Relaxed structures from a DFT study of an ordered monolayer of the aminosilane C15H35NSi (O-H* + R-SiMe2(NMe2) → O-SiMe2R* + HNMe2, R = undecyl) on β-Si3N4(0001) with 6.0 OH and 6.0 NH per nm²; 2 molecules per nm², 1 per cell

They can include metastable forms, forms that only their symmetry keeps from distorting, and reference structures, such as a clean host or a free molecule. Many lattices were held, and may come from another functional. Learned potentials proposed many of the starting structures, and made any amorphous part.

A slab (13 C, 40 H, 20 N, 3 O and 16 Si atoms), relaxed in rev-vdW-DF2 with the first 20 atoms held:
92
Lattice="6.5791 3.7984 0 -6.5791 3.7984 0 0 0 48" pbc="T T F"
H 1.971 1.461 1
H 4.328 4.775 1
H 0.28 5.159 1
H -0.657 2.727 1.36
H -3.89 3.005 1.359
H -2.033 5.664 1.36
Si 1.52 2.207 2.197
N -0.203 2.392 2.197
N -4.406 2.779 2.197
N 2.193 3.798 2.197
Si 3.908 4.011 2.197
Si 1.152 5.177 2.197
N -1.97 6.225 2.197
N 1.97 1.372 3.649
Si -1.152 2.42 3.649
Si -3.908 3.586 3.649
N -2.193 3.798 3.649
N 4.406 4.818 3.649
N 0.203 5.205 3.649
Si -1.52 5.389 3.649
Si 1.511 2.204 5.119
N -0.22 2.395 5.116
N -4.398 2.792 5.11
N 2.196 3.799 5.135
Si 3.917 4.003 5.112
Si 1.154 5.185 5.108
N -1.971 6.205 5.107
N 1.944 1.38 6.592
Si -1.161 2.406 6.591
Si -3.928 3.592 6.59
N 4.428 4.784 6.577
N 0.209 5.204 6.56
Si -1.513 5.385 6.578
N -2.201 3.795 6.686
N -0.185 2.415 8.037
N -4.429 2.715 7.97
Si 1.14 5.148 8.035
N -2.021 6.231 8.007
Si 1.53 2.194 8.077
Si 3.884 4.029 8.054
N 2.183 3.789 8.187
H -2.525 5.59 8.635
H -0.466 3.195 8.654
H -3.84 2.881 8.789
H -1.284 1.459 9.189
H -0.624 5.735 9.201
O 0.119 5.09 9.336
O 2.07 1.367 9.372
O 4.395 4.876 9.372
H -2.778 3.03 10.797
H -1.964 4.617 10.94
Si -4.461 4.871 11.026
H 0.798 6.546 11.033
H -0.276 0.362 11.201
C -2.819 4.015 11.292
H 1.351 3.387 11.514
C -5.876 3.743 11.493
H 3.841 3.693 11.455
C 2.013 2.662 12.031
C 3.353 3.331 12.378
H -2.666 3.844 12.368
H -5.89 3.613 12.589
H -1.63 1.784 12.71
H 4.044 2.587 12.822
H 2.479 5.23 12.935
H 1.484 2.398 12.969
C 3.2 4.499 13.353
H -0.804 3.878 13.625
C -2.063 1.416 13.659
H 5.25 4.491 14.063
H 2.745 4.131 14.295
H -3.12 3.174 14.351
H 0.097 6.067 14.451
C -2.22 2.59 14.629
C -1.011 3.527 14.655
H -0.109 2.965 14.964
H 1.017 0.706 15.232
H -2.12 5.277 15.284
C -0.011 5.714 15.496
H -2.422 2.208 15.649
C -1.19 4.743 15.566
H 0.926 5.17 15.726
H 5.481 3.633 16.247
C -5.568 4.123 16.272
H -4.604 3.598 16.406
C -0.133 6.918 16.429
H -1.336 4.408 16.612
H 1.736 2.225 17.083
H -0.032 2.029 17.151
C 0.927 1.495 17.251
H -0.169 6.566 17.478
H 1.003 1.143 18.292

A slab (13 C, 40 H, 20 N, 3 O and 16 Si atoms), relaxed in rev-vdW-DF2 with the first 20 atoms held:
92
Lattice="6.5791 3.7984 0 -6.5791 3.7984 0 0 0 48" pbc="T T F"
H 1.971 1.461 1
H 4.328 4.775 1
H 0.28 5.159 1
H -0.657 2.727 1.36
H -3.89 3.005 1.359
H -2.033 5.664 1.36
Si 1.52 2.207 2.197
N -0.203 2.392 2.197
N -4.406 2.779 2.197
N 2.193 3.798 2.197
Si 3.908 4.011 2.197
Si 1.152 5.177 2.197
N -1.97 6.225 2.197
N 1.97 1.372 3.649
Si -1.152 2.42 3.649
Si -3.908 3.586 3.649
N -2.193 3.798 3.649
N 4.406 4.818 3.649
N 0.203 5.205 3.649
Si -1.52 5.389 3.649
Si 1.511 2.205 5.12
N -0.22 2.395 5.116
N -4.398 2.791 5.109
N 2.196 3.799 5.137
Si 3.918 4.004 5.113
Si 1.153 5.185 5.108
N -1.97 6.207 5.106
N 1.945 1.381 6.592
Si -1.161 2.408 6.592
Si -3.927 3.593 6.588
N 4.426 4.788 6.577
N 0.208 5.197 6.561
Si -1.512 5.387 6.576
N -2.2 3.797 6.686
N -0.183 2.416 8.038
N -4.432 2.714 7.962
Si 1.138 5.15 8.039
N -2.022 6.238 7.999
Si 1.532 2.192 8.079
Si 3.882 4.036 8.056
N 2.181 3.789 8.198
H -2.511 5.594 8.635
H -0.464 3.194 8.656
H -3.904 2.932 8.808
H -1.279 1.457 9.187
H -0.62 5.758 9.204
O 0.12 5.113 9.344
O 2.058 1.344 9.371
O 4.401 4.874 9.375
H -3.481 2.624 10.943
Si -4.293 4.993 11.03
H -1.789 5.057 11.02
H 4.12 2.918 11.11
H 1.318 6.479 11.06
C -4.33 3.164 11.397
C -2.597 5.676 11.446
H -0.847 0.994 11.48
H 0.656 3.024 11.504
C 0.959 2.093 12.022
C -0.275 1.25 12.39
H -4.256 3.025 12.487
H -2.463 5.664 12.542
H 3.557 4.779 12.732
H 0.045 0.283 12.825
H 1.457 2.43 12.954
H -1.489 2.941 12.992
C -1.208 1.944 13.386
H 1.348 5.108 13.64
C 4.1 4.944 13.681
H 4.37 3.937 14.053
H -0.656 2.136 14.328
H -3.454 2.918 14.45
H -1.005 5.407 14.464
C 1.743 5.073 14.674
C 3.166 5.633 14.68
H 1.76 4.002 14.951
H 3.174 1.94 15.245
H 0.801 6.902 15.343
C -0.654 5.309 15.51
C 0.783 5.823 15.598
H -2.985 1.77 15.7
H -0.67 4.225 15.733
H 4.999 3.322 16.258
C -3.076 5.556 16.287
H -3.118 4.46 16.428
C -1.629 6.028 16.443
H 1.14 5.752 16.644
H 1.499 2.11 17.095
H 2.568 3.532 17.149
C 2.539 2.435 17.259
H -1.308 5.882 17.492
H 2.803 2.2 18.303

A slab (13 C, 40 H, 20 N, 3 O and 16 Si atoms), relaxed in rev-vdW-DF2 with the first 20 atoms held:
92
Lattice="6.5791 3.7984 0 -6.5791 3.7984 0 0 0 48" pbc="T T F"
H 1.971 1.461 1
H 4.328 4.775 1
H 0.28 5.159 1
H -0.657 2.727 1.36
H -3.89 3.005 1.359
H -2.033 5.664 1.36
Si 1.52 2.207 2.197
N -0.203 2.392 2.197
N -4.406 2.779 2.197
N 2.193 3.798 2.197
Si 3.908 4.011 2.197
Si 1.152 5.177 2.197
N -1.97 6.225 2.197
N 1.97 1.372 3.649
Si -1.152 2.42 3.649
Si -3.908 3.586 3.649
N -2.193 3.798 3.649
N 4.406 4.818 3.649
N 0.203 5.205 3.649
Si -1.52 5.389 3.649
Si 1.509 2.204 5.12
N -0.221 2.395 5.115
N -4.398 2.791 5.109
N 2.196 3.798 5.136
Si 3.917 4.003 5.112
Si 1.154 5.185 5.109
N -1.968 6.207 5.106
N 1.939 1.378 6.593
Si -1.165 2.41 6.589
Si -3.925 3.594 6.587
N 4.426 4.785 6.578
N 0.213 5.203 6.566
Si -1.509 5.388 6.575
N -2.2 3.801 6.677
N -0.192 2.425 8.034
N -4.411 2.709 7.961
Si 1.146 5.156 8.044
N -2.023 6.232 8.003
Si 1.52 2.191 8.077
Si 3.879 4.032 8.056
N 2.178 3.785 8.196
H -2.512 5.582 8.632
H -0.479 3.197 8.656
H -3.902 2.952 8.813
H -1.276 1.443 9.192
H -0.6 5.795 9.196
O 2.013 1.325 9.374
O 4.404 4.862 9.378
O 0.142 5.156 9.358
H -1.83 4.865 10.878
Si 2.257 1.409 11.04
H -2.693 3.307 10.97
H 3.187 3.723 11.14
H 1.409 3.747 11.228
C -2.684 4.347 11.342
H 0.579 7.204 11.441
H -0.912 1.613 11.51
C 2.31 3.199 11.552
C -5.676 4.309 11.994
C -0.311 1.361 12.402
H -2.479 4.299 12.425
H 2.361 3.252 12.65
H 0.025 2.328 12.825
H 3.537 5.424 12.801
H -5.179 3.928 12.91
H 5.076 3.47 13.048
C 5.362 4.471 13.427
C -2.484 1.469 13.741
H 1.36 5.077 13.694
H -2.21 2.478 14.103
H -0.641 0.492 14.357
H -1.002 4.773 14.493
H 3.146 3.5 14.551
C 1.742 5.129 14.732
C 3.173 4.587 14.758
H 1.744 6.204 14.995
H -3.411 4.454 15.258
H 0.804 3.299 15.406
C -0.662 4.887 15.542
C 0.777 4.381 15.652
H -0.683 5.974 15.748
H 3.596 4.681 15.777
H -1.595 3.086 16.309
C -3.089 4.655 16.3
H -3.127 5.753 16.421
C -1.645 4.18 16.476
H 1.121 4.463 16.702
H -5.102 4.329 17.098
H -4.041 2.902 17.19
C -4.065 4.001 17.277
H -1.333 4.342 17.525
H -3.809 4.257 18.318

A slab (12 H, 20 N, 3 O and 15 Si atoms), relaxed in rev-vdW-DF2 with the first 20 atoms held:
50
Lattice="6.5791 3.7984 0 -6.5791 3.7984 0 0 0 48" pbc="T T F"
H 1.971 1.461 1
H 4.328 4.775 1
H 0.28 5.159 1
H -0.657 2.727 1.36
H -3.89 3.005 1.359
H -2.033 5.664 1.36
Si 1.52 2.207 2.197
N -0.203 2.392 2.197
N -4.406 2.779 2.197
N 2.193 3.798 2.197
Si 3.908 4.011 2.197
Si 1.152 5.177 2.197
N -1.97 6.225 2.197
N 1.97 1.372 3.649
Si -1.152 2.42 3.649
Si -3.908 3.586 3.649
N -2.193 3.798 3.649
N 4.406 4.818 3.649
N 0.203 5.205 3.649
Si -1.52 5.389 3.649
Si 1.508 2.204 5.112
N -0.221 2.4 5.112
N -4.39 2.79 5.112
N 2.193 3.798 5.137
Si 3.916 4.003 5.112
Si 1.154 5.188 5.112
N -1.968 6.206 5.112
N 1.936 1.371 6.577
Si -1.156 2.407 6.588
Si -3.916 3.596 6.588
N 4.423 4.79 6.577
N 0.22 5.234 6.577
Si -1.506 5.392 6.588
N -2.193 3.798 6.685
N -0.173 2.425 8.017
N -4.392 2.736 8.017
N -2.014 6.234 8.017
Si 1.538 2.21 8.059
Si 3.896 4.025 8.058
Si 1.145 5.16 8.059
N 2.193 3.799 8.185
H -3.599 2.616 8.665
H -0.467 3.171 8.666
H -2.513 5.607 8.666
H -1.299 1.447 9.276
H -4.677 4.202 9.281
H -0.602 5.749 9.28
O 2.076 1.371 9.368
O 4.355 4.913 9.367
O 0.148 5.113 9.368
